Relaxed structures: I-42m Zr3GeO8(001) on R-3c GaF3(01-12)

1 cell of Zr3GeO8(001) on 1 of GaF3(01-12), with [100] along [2-1-10]; the film is strained by +3.9% and −3.6% in the plane and +0.5% along its normal. The learned potential PET-MAD placed the film on the substrate, for up to three pairs of terminations. DFT then relaxed up to 6 Å on each side of the interface, with the rest of the substrate held and the rest of the film rigid, and the same atoms of each slab alone.

The interface (36 F, 12 Ga, 4 Ge, 32 O and 12 Zr atoms), relaxed in r2SCAN+rVV10:
96
Lattice="4.8291 0 0 0 5.2051 0 0 0 56" pbc="T T F"
F 1.796 4.509 7.099
F 3.488 2.786 8.316
F 4.035 0.238 8.374
Ga 2.459 4.38 8.707
Ga 4.826 1.753 9.046
F 1.561 0.807 9.312
F 0.973 3.287 9.323
F 3.027 4.224 10.572
F 4.108 1.61 10.731
F 1.517 2.462 11.937
F 0.891 5.069 11.932
Ga 2.425 4.059 12.377
Ga 0.007 1.45 12.454
F 3.293 0.453 12.895
F 3.95 3.056 12.895
F 0.657 1.268 14.179
F 1.757 3.871 14.179
F 3.293 2.083 15.465
F 3.95 4.686 15.465
Ga 0 1.087 15.945
Ga 2.415 3.69 15.945
F 1.536 0.091 16.426
F 0.879 2.693 16.426
F 4.172 0.906 17.711
F 3.072 3.508 17.711
F 1.536 1.721 18.996
F 0.879 4.324 18.996
Ga 0 0.725 19.477
Ga 2.415 3.327 19.477
F 3.95 2.331 19.958
F 3.293 4.934 19.958
F 0.657 0.543 21.243
F 1.757 3.146 21.243
F 3.293 1.359 22.528
F 3.95 3.961 22.528
Ga 4.828 0.36 22.986
Ga 2.417 2.965 23.018
F 0.876 1.964 23.468
F 1.532 4.573 23.457
F 4.175 0.132 24.748
F 3.051 2.839 24.795
F 1.633 0.981 25.878
F 0.958 3.626 25.982
Ga 0.11 0.008 26.449
Ga 2.393 2.531 26.583
F 4.096 1.654 26.792
F 3.5 4.115 27.146
F 1.109 0.014 28.087
O 1.786 2.617 28.371
O 3.686 0.627 29.012
Zr 2.775 4.134 29.446
Zr 0.46 1.498 29.703
O 4.367 3.271 30.319
O 1.537 5.187 30.625
O 1.847 2.662 31.21
O 4.15 0.669 31.483
Ge 2.911 1.669 32.231
Zr 0.501 4.272 32.234
O 3.964 2.793 33.119
O 1.869 0.597 33.176
O 1.488 3.267 33.875
O 4.395 0.049 33.964
Zr 0.496 1.69 34.768
Zr 2.91 4.292 34.942
O 1.942 0.698 35.803
O 3.876 2.682 35.803
O 1.553 3.216 36.55
O 4.265 0.165 36.55
Zr 2.91 1.692 37.48
Ge 0.495 4.294 37.48
O 1.58 0.14 38.41
O 4.236 3.247 38.41
O 3.881 0.707 39.159
O 1.935 2.682 39.158
Zr 2.91 4.293 40.024
Zr 0.496 1.69 40.198
O 1.462 0.08 41.058
O 4.357 3.3 41.058
O 3.968 0.614 41.805
O 1.85 2.768 41.805
Ge 2.91 1.692 42.736
Zr 0.495 4.294 42.736
O 1.821 0.644 43.665
O 3.995 2.743 43.665
O 4.343 0.052 44.459
O 1.474 3.332 44.459
Zr 0.497 1.69 45.238
Zr 2.912 4.288 45.541
O 1.931 0.729 46.279
O 3.881 2.634 46.278
O 4.18 0.093 47.265
O 1.631 3.264 47.26
Zr 2.906 1.681 47.953
Ge 0.493 4.282 48.22
O 1.582 0.326 48.902
O 4.232 3.03 48.898

The strained slab of I-42m Zr3GeO8(001) alone (4 Ge, 32 O and 12 Zr atoms), relaxed in r2SCAN+rVV10:
48
Lattice="4.8291 0 0 0 5.2051 0 0 0 33.6" pbc="T T F"
O 4.044 0.481 6.687
O 1.784 2.863 6.686
Zr 2.914 4.274 7.566
Zr 0.499 1.672 7.692
O 1.489 0.085 8.521
O 4.34 3.259 8.521
O 4 0.602 9.363
O 1.829 2.743 9.362
Zr 0.499 4.275 10.246
Ge 2.914 1.672 10.26
O 1.831 0.602 11.168
O 3.996 2.744 11.169
O 4.357 0.059 11.938
O 1.471 3.285 11.938
Zr 0.5 1.672 12.792
Zr 2.915 4.274 12.966
O 1.947 0.679 13.827
O 3.881 2.664 13.827
O 4.269 0.147 14.574
O 1.558 3.198 14.574
Zr 2.914 1.673 15.504
Ge 0.5 4.276 15.504
O 1.585 0.122 16.434
O 4.24 3.228 16.433
O 3.885 0.688 17.183
O 1.939 2.663 17.182
Zr 2.915 4.274 18.048
Zr 0.5 1.671 18.222
O 1.466 0.061 19.082
O 4.361 3.281 19.082
O 3.972 0.595 19.829
O 1.855 2.749 19.829
Ge 2.914 1.673 20.759
Zr 0.5 4.276 20.76
O 1.826 0.626 21.689
O 3.999 2.724 21.689
O 4.347 0.034 22.482
O 1.479 3.313 22.483
Zr 0.502 1.671 23.262
Zr 2.917 4.269 23.565
O 1.935 0.71 24.302
O 3.885 2.616 24.302
O 4.184 0.074 25.289
O 1.635 3.245 25.284
Zr 2.91 1.663 25.977
Ge 0.497 4.264 26.244
O 1.586 0.307 26.926
O 4.237 3.011 26.922

The interface (36 F, 12 Ga, 4 Ge, 32 O and 12 Zr atoms), relaxed in r2SCAN+rVV10:
96
Lattice="4.8291 0 0 0 5.2051 0 0 0 56" pbc="T T F"
F 1.796 4.509 6.996
F 3.488 2.786 8.213
F 4.035 0.238 8.271
Ga 2.459 4.38 8.604
Ga 4.826 1.753 8.943
F 1.561 0.807 9.209
F 0.973 3.287 9.22
F 3.027 4.224 10.469
F 4.108 1.61 10.628
F 1.517 2.462 11.834
F 0.891 5.069 11.829
Ga 2.425 4.059 12.274
Ga 0.007 1.45 12.351
F 3.293 0.453 12.791
F 3.95 3.056 12.791
F 0.657 1.268 14.076
F 1.757 3.871 14.076
F 3.293 2.083 15.362
F 3.95 4.686 15.362
Ga 0 1.087 15.842
Ga 2.415 3.69 15.842
F 1.536 0.091 16.323
F 0.879 2.693 16.323
F 4.172 0.906 17.608
F 3.072 3.508 17.608
F 1.536 1.721 18.893
F 0.879 4.324 18.893
Ga 0 0.725 19.374
Ga 2.415 3.327 19.374
F 3.95 2.331 19.855
F 3.293 4.934 19.855
F 0.657 0.543 21.14
F 1.757 3.146 21.14
F 3.293 1.359 22.425
F 3.95 3.961 22.425
Ga 0.002 0.364 22.877
Ga 2.42 2.96 22.927
F 0.874 1.966 23.356
F 1.525 4.567 23.377
F 4.162 0.217 24.633
F 3.03 2.763 24.702
F 1.545 1.049 25.871
F 0.903 3.621 25.928
Ga 0.034 0.015 26.336
Ga 2.368 2.589 26.538
F 3.378 4.169 26.783
F 3.983 1.6 26.959
F 0.939 0.033 28.021
O 1.781 2.612 28.396
O 3.455 5.167 29.031
Ge 2.601 3.719 29.494
Zr 0.16 0.955 29.728
O 3.869 2.709 30.268
O 1.454 4.549 30.594
O 1.259 1.94 31.286
O 4.099 0.058 31.495
Zr 0.091 3.452 32.12
Zr 2.457 0.751 32.442
O 3.498 2.412 33.154
O 1.512 4.332 33.264
O 1.196 1.778 33.996
O 3.814 4.902 34.028
Ge 0.104 0.737 34.916
Zr 2.519 3.339 34.916
O 3.845 1.784 35.845
O 1.189 4.891 35.845
O 1.544 2.349 36.594
O 3.49 4.324 36.594
Zr 2.519 0.738 37.459
Zr 0.105 3.341 37.633
O 3.966 1.731 38.494
O 1.071 4.951 38.493
O 1.459 2.263 39.241
O 3.577 4.417 39.24
Zr 0.104 0.736 40.171
Ge 2.519 3.339 40.171
O 3.604 2.288 41.1
O 1.43 4.386 41.1
O 1.075 1.721 41.849
O 3.959 4.952 41.849
Zr 0.105 3.341 42.714
Zr 2.519 0.738 42.888
O 3.485 2.348 43.749
O 1.552 4.333 43.749
O 1.18 1.817 44.513
O 3.858 4.862 44.513
Ge 0.104 0.736 45.42
Zr 2.519 3.339 45.438
O 3.841 1.796 46.322
O 1.2 4.882 46.319
O 1.528 2.323 47.161
O 3.516 4.351 47.16
Zr 2.521 0.736 47.985
Zr 0.107 3.338 48.122
O 3.791 1.937 49.008
O 1.244 4.745 49.007

The strained slab of I-42m Zr3GeO8(001) alone (4 Ge, 32 O and 12 Zr atoms), relaxed in r2SCAN+rVV10:
48
Lattice="4.8291 0 0 0 5.2051 0 0 0 33.6" pbc="T T F"
O 1.49 2.445 6.694
O 3.678 4.939 6.688
Ge 2.585 3.687 7.36
Zr 0.178 1.067 7.635
O 3.741 2.661 8.277
O 1.495 4.71 8.372
O 4.034 0.071 9.321
O 1.132 1.97 9.319
Zr 0.013 3.538 10.051
Zr 2.441 0.808 10.326
O 3.528 2.401 11.106
O 1.553 4.333 11.11
O 3.867 4.873 11.896
O 1.247 1.756 11.963
Ge 0.12 0.712 12.826
Zr 2.534 3.314 12.827
O 3.861 1.759 13.756
O 1.205 4.866 13.756
O 1.56 2.325 14.505
O 3.506 4.299 14.505
Zr 2.535 0.713 15.37
Zr 0.12 3.317 15.544
O 3.982 1.706 16.404
O 1.086 4.926 16.404
O 1.475 2.238 17.152
O 3.592 4.393 17.151
Zr 0.12 0.712 18.082
Ge 2.534 3.314 18.082
O 3.619 2.264 19.011
O 1.446 4.362 19.011
O 1.091 1.697 19.76
O 3.974 4.927 19.76
Zr 0.12 3.316 20.625
Zr 2.535 0.714 20.799
O 3.501 2.324 21.66
O 1.567 4.309 21.66
O 1.196 1.792 22.424
O 3.873 4.838 22.424
Ge 0.12 0.712 23.331
Zr 2.535 3.314 23.349
O 3.856 1.772 24.233
O 1.215 4.858 24.23
O 1.543 2.298 25.072
O 3.531 4.327 25.071
Zr 2.537 0.711 25.895
Zr 0.123 3.313 26.033
O 3.807 1.913 26.919
O 1.259 4.72 26.918
